Relaxed point defects in Zn2V2O7 (C2/c)

Each is one defect in a periodic cell, named by the atoms that it adds and removes. Nearby atoms may have rearranged, and its site needn't be the most stable one. Unless it was free, the lattice is the bulk crystal's, which may come from another functional.

Co in place of one V atom (CoO56V15Zn16, charge +2, atomic moments summing to 1.8 μB), loosely relaxed in HSE06:
88
Lattice="-3.7511 0 -9.3889 7.4703 -8.262 -0.0018 -7.4703 -8.262 0.0018" pbc="T T T"
Zn -1.432 -11.785 -9.185
Zn -5.186 -7.66 -9.185
Zn 2.326 -7.678 -9.203
Zn -1.477 -3.524 -9.201
O -7.075 -11.68 -8.452
O -3.304 -15.76 -8.369
O 0.422 -11.609 -8.389
O -3.297 -7.468 -8.438
O -2.591 -13.113 -8.274
O -6.325 -9.023 -8.336
O 1.146 -8.97 -8.342
O -2.595 -4.826 -8.305
O -2.163 -10.186 -8.082
O -5.89 -6.052 -8.096
O 1.628 -6.056 -8.095
O -2.11 -1.918 -8.092
V -6.355 -10.425 -7.48
V 1.132 -10.373 -7.464
V -2.61 -6.245 -7.456
V -2.609 -14.518 -7.418
O -4.709 -10.856 -7.053
O -0.943 -6.679 -7.067
O -4.664 -2.548 -7.053
O -8.427 -6.699 -7.039
V -3.045 -10.375 -6.636
V -6.76 -6.251 -6.637
V 0.717 -6.251 -6.646
V -3.013 -2.14 -6.633
O -7.236 -10.203 -6.031
O 0.267 -10.174 -6.006
O -3.484 -6.05 -6.003
O -3.472 -14.337 -5.922
O 0.686 -13.117 -5.761
O -3.09 -8.966 -5.781
O 4.466 -9.003 -5.767
O 0.714 -4.849 -5.777
O -2.298 -11.583 -5.699
O -6.067 -7.499 -5.702
O 1.414 -7.487 -5.71
O -2.308 -3.378 -5.69
Zn 3.262 -7.693 -4.952
Zn -0.453 -11.788 -4.893
Zn -4.223 -7.644 -4.888
Zn -0.444 -3.536 -4.891
Zn -3.288 -12.918 -4.557
Zn -7.046 -8.869 -4.532
Zn 0.486 -8.903 -4.504
Zn -3.27 -4.755 -4.483
O -1.477 -13.192 -3.696
O -5.197 -9.036 -3.69
O 2.355 -9.015 -3.707
O -1.382 -4.937 -3.696
O -4.462 -11.668 -3.638
O -8.206 -7.554 -3.627
O -4.388 -3.401 -3.589
O -0.51 -7.515 -3.53
O -0.255 -10.487 -3.393
O -4.006 -6.337 -3.396
O 3.322 -6.269 -3.369
O -0.259 -2.216 -3.408
V -0.746 -14.414 -2.762
V -4.474 -10.265 -2.768
V 3.042 -10.25 -2.744
V -0.65 -6.107 -2.704
O -2.813 -9.827 -2.39
O 0.907 -13.972 -2.347
O 4.694 -9.788 -2.34
O 1.009 -5.52 -2.167
V -1.162 -10.288 -1.958
V -4.891 -6.139 -1.942
Co 2.565 -6.145 -1.943
V -1.125 -2.009 -1.945
O -1.657 -14.633 -1.306
O -5.339 -10.485 -1.29
O 2.159 -10.413 -1.279
O -1.577 -6.341 -1.304
O 2.543 -7.531 -1.151
O -1.196 -11.701 -1.096
O -4.896 -7.546 -1.075
O -1.174 -3.418 -1.092
O -0.481 -9.057 -1
O 3.247 -4.965 -0.999
O -4.196 -4.906 -0.996
O -0.399 -0.779 -0.997
Zn -2.276 -13.026 -0.188
Zn -6.027 -8.852 -0.183
Zn 1.331 -8.907 -0.175
Zn -2.337 -4.728 -0.19

Co in place of one V atom (CoO56V15Zn16, charge +1, atomic moments summing to 2.8 μB), loosely relaxed in HSE06:
88
Lattice="-3.7511 0 -9.3889 7.4703 -8.262 -0.0018 -7.4703 -8.262 0.0018" pbc="T T T"
Zn -1.422 -11.785 -9.174
Zn -5.174 -7.656 -9.192
Zn 2.341 -7.674 -9.187
Zn -1.419 -3.484 -9.155
O -3.274 -7.47 -8.455
O -3.292 -15.729 -8.354
O -7.033 -11.658 -8.435
O 0.429 -11.613 -8.379
O -2.584 -13.1 -8.259
O -6.298 -9.008 -8.323
O 1.15 -8.969 -8.333
O -2.534 -4.839 -8.344
O -2.149 -10.178 -8.078
O 1.627 -6.055 -8.072
O -5.868 -6.047 -8.088
O -2.112 -1.886 -8.073
V -6.335 -10.414 -7.465
V 1.142 -10.372 -7.457
V -2.585 -6.244 -7.473
V -2.601 -14.507 -7.399
O -0.936 -6.697 -7.057
O -4.663 -2.545 -7.055
O -4.681 -10.857 -7.044
O -8.411 -6.684 -7.029
V -3.028 -10.378 -6.628
V -6.742 -6.247 -6.629
V 0.723 -6.247 -6.633
V -3.007 -2.111 -6.629
O -7.206 -10.192 -6.015
O 0.28 -10.168 -5.995
O -3.471 -6.038 -6.029
O -3.466 -14.325 -5.9
O 0.717 -13.111 -5.751
O -3.076 -8.965 -5.78
O 0.694 -4.84 -5.772
O -2.284 -11.585 -5.682
O 4.449 -8.981 -5.744
O -6.046 -7.489 -5.697
O 1.421 -7.472 -5.677
O -2.314 -3.356 -5.697
Zn -0.431 -11.788 -4.89
Zn 3.266 -7.674 -4.912
Zn -4.206 -7.646 -4.885
Zn -0.465 -3.533 -4.888
Zn -3.253 -12.936 -4.516
Zn -7.021 -8.88 -4.511
Zn 0.465 -8.876 -4.499
Zn -3.302 -4.729 -4.511
O -1.44 -13.181 -3.685
O -5.174 -9.052 -3.679
O 2.331 -8.992 -3.673
O -1.441 -4.936 -3.711
O -4.459 -11.697 -3.641
O -8.179 -7.558 -3.63
O -0.728 -7.584 -3.632
O -4.418 -3.381 -3.598
O -0.225 -10.496 -3.387
O -4.008 -6.333 -3.403
O -0.26 -2.23 -3.395
O 3.457 -6.311 -3.317
V -0.731 -14.422 -2.755
V -4.463 -10.295 -2.762
V -0.775 -6.181 -2.765
V 3.04 -10.236 -2.738
O -2.794 -9.866 -2.384
O 0.928 -13.98 -2.342
O 4.692 -9.79 -2.339
O 0.904 -5.756 -2.336
V -1.135 -10.29 -1.956
V -4.877 -6.146 -1.937
Co 2.555 -6.116 -1.942
V -1.121 -2.016 -1.933
O -1.604 -14.633 -1.295
O -5.311 -10.518 -1.29
O 2.171 -10.41 -1.264
O -1.655 -6.37 -1.314
O -1.135 -11.689 -1.076
O -4.88 -7.552 -1.07
O 2.583 -7.504 -1.124
O -1.177 -3.427 -1.08
O -0.455 -9.041 -1.016
O 3.336 -4.973 -1.041
O -4.196 -4.901 -0.992
O -0.397 -0.798 -0.985
Zn -2.224 -13.017 -0.167
Zn -6.025 -8.859 -0.183
Zn 1.354 -8.902 -0.184
Zn -2.336 -4.738 -0.193

Co in place of one V atom (CoO56V15Zn16, atomic moments summing to 3.8 μB), loosely relaxed in HSE06:
88
Lattice="-3.7511 0 -9.3889 7.4703 -8.262 -0.0018 -7.4703 -8.262 0.0018" pbc="T T T"
Zn -1.417 -11.773 -9.19
Zn -5.181 -7.655 -9.203
Zn 2.323 -7.664 -9.198
Zn -1.438 -3.539 -9.213
O -3.3 -15.728 -8.396
O -7.063 -11.633 -8.424
O 0.43 -11.61 -8.391
O -3.343 -7.472 -8.368
O -2.578 -13.089 -8.319
O -6.311 -8.996 -8.329
O 1.172 -8.979 -8.322
O -2.594 -4.834 -8.339
O -2.151 -10.167 -8.074
O 1.596 -6.051 -8.099
O -5.883 -6.03 -8.087
O -2.132 -1.901 -8.079
V -2.602 -14.496 -7.452
V -6.349 -10.404 -7.468
V -2.618 -6.23 -7.453
V 1.144 -10.383 -7.45
O -4.69 -10.855 -7.059
O -0.956 -6.675 -7.051
O -8.414 -6.681 -7.042
O -4.668 -2.576 -7.048
V -3.04 -10.384 -6.63
V -6.753 -6.237 -6.633
V 0.709 -6.238 -6.648
V -3.016 -2.106 -6.628
O -3.477 -14.291 -5.995
O -7.208 -10.183 -6.008
O 0.274 -10.169 -5.991
O -3.478 -6.01 -5.994
O 0.698 -13.1 -5.756
O -3.093 -8.979 -5.768
O 4.394 -8.961 -5.765
O 0.704 -4.824 -5.798
O -2.307 -11.599 -5.685
O -6.046 -7.478 -5.704
O 1.404 -7.465 -5.691
O -2.304 -3.326 -5.679
Zn -0.454 -11.782 -4.888
Zn -4.201 -7.63 -4.889
Zn 3.252 -7.62 -4.896
Zn -0.451 -3.542 -4.873
Zn -3.285 -12.964 -4.498
Zn -7.015 -8.871 -4.515
Zn 0.447 -8.862 -4.493
Zn -3.259 -4.722 -4.476
O -1.43 -13.177 -3.691
O -4.462 -11.625 -3.684
O -5.18 -9.001 -3.661
O 2.304 -8.983 -3.658
O -8.188 -7.556 -3.653
O -0.831 -7.639 -3.666
O -1.401 -4.941 -3.71
O -4.418 -3.376 -3.623
O -0.233 -10.506 -3.376
O -3.997 -6.337 -3.388
O 3.435 -6.257 -3.424
O -0.264 -2.218 -3.397
V -0.728 -14.424 -2.768
V -4.465 -10.259 -2.763
V -0.755 -6.235 -2.783
V 3.022 -10.239 -2.748
O -2.794 -9.851 -2.358
O 0.902 -5.931 -2.407
O 0.933 -13.996 -2.346
O 4.678 -9.79 -2.341
V -1.134 -10.29 -1.94
V -4.873 -6.156 -1.931
Co 2.617 -6.206 -1.924
V -1.134 -2.008 -1.941
O -1.61 -14.641 -1.319
O -5.333 -10.505 -1.303
O 2.158 -10.439 -1.284
O -1.64 -6.376 -1.31
O -1.165 -11.693 -1.066
O -4.872 -7.558 -1.054
O -1.178 -3.414 -1.078
O -0.434 -9.056 -0.994
O -4.188 -4.904 -1.001
O 3.312 -4.934 -1.045
O -0.411 -0.787 -1
O 2.592 -7.485 -0.873
Zn -2.32 -13.025 -0.215
Zn -6.037 -8.87 -0.187
Zn 1.386 -8.858 -0.16
Zn -2.323 -4.749 -0.217

Co in place of one V atom (CoO56V15Zn16, charge -1, atomic moments summing to 4.8 μB), loosely relaxed in HSE06:
88
Lattice="-3.7511 0 -9.3889 7.4703 -8.262 -0.0018 -7.4703 -8.262 0.0018" pbc="T T T"
Zn -1.423 -11.776 -9.199
Zn -5.153 -7.647 -9.203
Zn 2.296 -7.642 -9.194
Zn -1.439 -3.552 -9.246
O -3.312 -15.731 -8.412
O -7.069 -11.581 -8.364
O 0.42 -11.611 -8.391
O -3.319 -7.464 -8.371
O -2.57 -13.094 -8.347
O -6.3 -8.96 -8.314
O 1.198 -8.992 -8.303
O -2.626 -4.814 -8.309
O -2.148 -10.164 -8.084
O -5.879 -6.021 -8.073
O 1.587 -6.024 -8.103
O -2.16 -1.917 -8.103
V -2.605 -14.496 -7.471
V -2.61 -6.222 -7.45
V -6.339 -10.368 -7.443
V 1.14 -10.396 -7.439
O -4.678 -10.841 -7.052
O -8.415 -6.685 -7.035
O -0.944 -6.649 -7.043
O -4.682 -2.617 -7.032
V -3.026 -10.391 -6.633
V -6.757 -6.235 -6.626
V 0.725 -6.225 -6.64
V -3.025 -2.125 -6.644
O -3.495 -14.273 -6.048
O -7.2 -10.158 -5.977
O 0.258 -10.168 -5.99
O -3.472 -6.025 -5.984
O 0.685 -13.093 -5.755
O -3.065 -8.99 -5.756
O 4.375 -8.972 -5.795
O 0.725 -4.821 -5.77
O -2.321 -11.624 -5.692
O -6.038 -7.464 -5.692
O 1.419 -7.47 -5.71
O -2.289 -3.326 -5.691
Zn -0.477 -11.78 -4.885
Zn -4.183 -7.641 -4.892
Zn 3.27 -7.643 -4.866
Zn -0.438 -3.533 -4.866
Zn -3.313 -13.025 -4.457
Zn -7.003 -8.861 -4.489
Zn 0.432 -8.849 -4.493
Zn -3.241 -4.736 -4.478
O -1.422 -13.165 -3.685
O -4.465 -11.627 -3.685
O 2.274 -9.067 -3.701
O -5.163 -8.999 -3.671
O -8.184 -7.551 -3.653
O -0.795 -7.597 -3.665
O -1.407 -4.905 -3.697
O -4.425 -3.422 -3.642
O 3.526 -6.359 -3.454
O -0.27 -10.502 -3.376
O -3.989 -6.355 -3.382
O -0.257 -2.215 -3.38
V -0.733 -14.418 -2.765
V -4.47 -10.265 -2.759
V 2.997 -10.285 -2.763
V -0.73 -6.192 -2.766
O 4.662 -9.837 -2.359
O 0.88 -5.828 -2.383
O 0.937 -13.998 -2.35
O -2.805 -9.854 -2.323
V -1.139 -10.29 -1.92
V -4.87 -6.158 -1.932
Co 2.635 -6.198 -1.929
V -1.149 -2.009 -1.937
O -1.596 -14.623 -1.312
O -5.377 -10.466 -1.324
O 2.115 -10.518 -1.321
O -1.634 -6.366 -1.297
O -1.164 -11.685 -1.037
O -0.422 -9.055 -0.99
O -4.877 -7.553 -1.043
O 2.665 -7.627 -0.997
O -4.173 -4.911 -1.007
O 3.292 -4.831 -1.021
O -1.175 -3.401 -1.048
O -0.449 -0.766 -1.009
Zn -2.394 -13.006 -0.239
Zn -6.067 -8.865 -0.201
Zn 1.437 -8.847 -0.197
Zn -2.316 -4.752 -0.214

Co in place of one V atom (CoO56V15Zn16, charge -2, atomic moments summing to 3.8 μB), loosely relaxed in HSE06:
88
Lattice="-3.7511 0 -9.3889 7.4703 -8.262 -0.0018 -7.4703 -8.262 0.0018" pbc="T T T"
Zn -1.476 -3.605 -9.306
Zn -1.418 -11.765 -9.208
Zn -5.156 -7.643 -9.201
Zn 2.264 -7.628 -9.203
O -3.325 -15.74 -8.43
O -2.555 -13.104 -8.393
O 0.418 -11.611 -8.39
O -7.084 -11.55 -8.344
O 1.244 -9.012 -8.276
O -6.32 -8.941 -8.319
O -3.353 -7.469 -8.318
O -2.688 -4.81 -8.288
O -2.158 -10.176 -8.081
O -5.897 -6.007 -8.063
O 1.577 -6.01 -8.121
O -2.191 -1.952 -8.134
V -2.607 -14.498 -7.503
V 1.145 -10.413 -7.421
V -6.351 -10.349 -7.44
V -2.622 -6.216 -7.436
O -4.683 -10.822 -7.049
O -8.422 -6.687 -7.025
O -0.945 -6.617 -7.035
O -4.69 -2.663 -7.003
V 0.731 -6.211 -6.651
V -3.029 -2.142 -6.657
V -3.03 -10.393 -6.63
V -6.767 -6.229 -6.619
O -3.515 -14.243 -6.114
O 0.252 -10.165 -5.98
O -7.207 -10.146 -5.966
O -3.461 -6.018 -5.951
O 4.359 -8.974 -5.835
O 0.753 -4.811 -5.771
O 0.674 -13.085 -5.748
O -2.333 -11.638 -5.697
O -3.047 -8.994 -5.745
O -6.027 -7.453 -5.693
O 1.419 -7.471 -5.738
O -2.273 -3.317 -5.693
Zn -0.489 -11.767 -4.878
Zn -4.168 -7.634 -4.892
Zn 3.274 -7.631 -4.885
Zn -0.417 -3.532 -4.86
Zn -3.336 -13.032 -4.451
Zn -6.987 -8.854 -4.483
Zn 0.427 -8.833 -4.489
Zn -3.206 -4.732 -4.448
O -1.413 -13.146 -3.683
O -4.482 -11.594 -3.716
O 2.271 -9.072 -3.712
O -5.146 -8.971 -3.667
O -0.792 -7.593 -3.672
O -8.176 -7.538 -3.679
O -1.38 -4.877 -3.686
O -4.423 -3.42 -3.655
O 3.573 -6.359 -3.52
O -0.284 -10.497 -3.366
O -3.978 -6.357 -3.367
O -0.245 -2.203 -3.376
V -0.732 -14.41 -2.779
V -4.474 -10.257 -2.759
V 2.987 -10.286 -2.764
V -0.705 -6.188 -2.754
O 0.945 -13.996 -2.359
O 4.665 -9.867 -2.366
O 0.875 -5.86 -2.374
O -2.811 -9.869 -2.288
V -1.137 -10.294 -1.897
Co 2.713 -6.354 -1.925
V -4.867 -6.154 -1.927
V -1.147 -2.008 -1.939
O -5.42 -10.446 -1.353
O -1.582 -14.622 -1.328
O 2.089 -10.55 -1.345
O -1.625 -6.361 -1.277
O -1.156 -11.692 -1.019
O -0.417 -9.064 -0.966
O -4.883 -7.543 -1.026
O -4.161 -4.903 -1.015
O 3.266 -4.811 -1.017
O -1.155 -3.387 -1.027
O -0.47 -0.745 -1.025
O 2.777 -7.722 -0.859
Zn -2.461 -13.006 -0.288
Zn -6.084 -8.869 -0.209
Zn 1.453 -8.822 -0.178
Zn -2.301 -4.753 -0.222
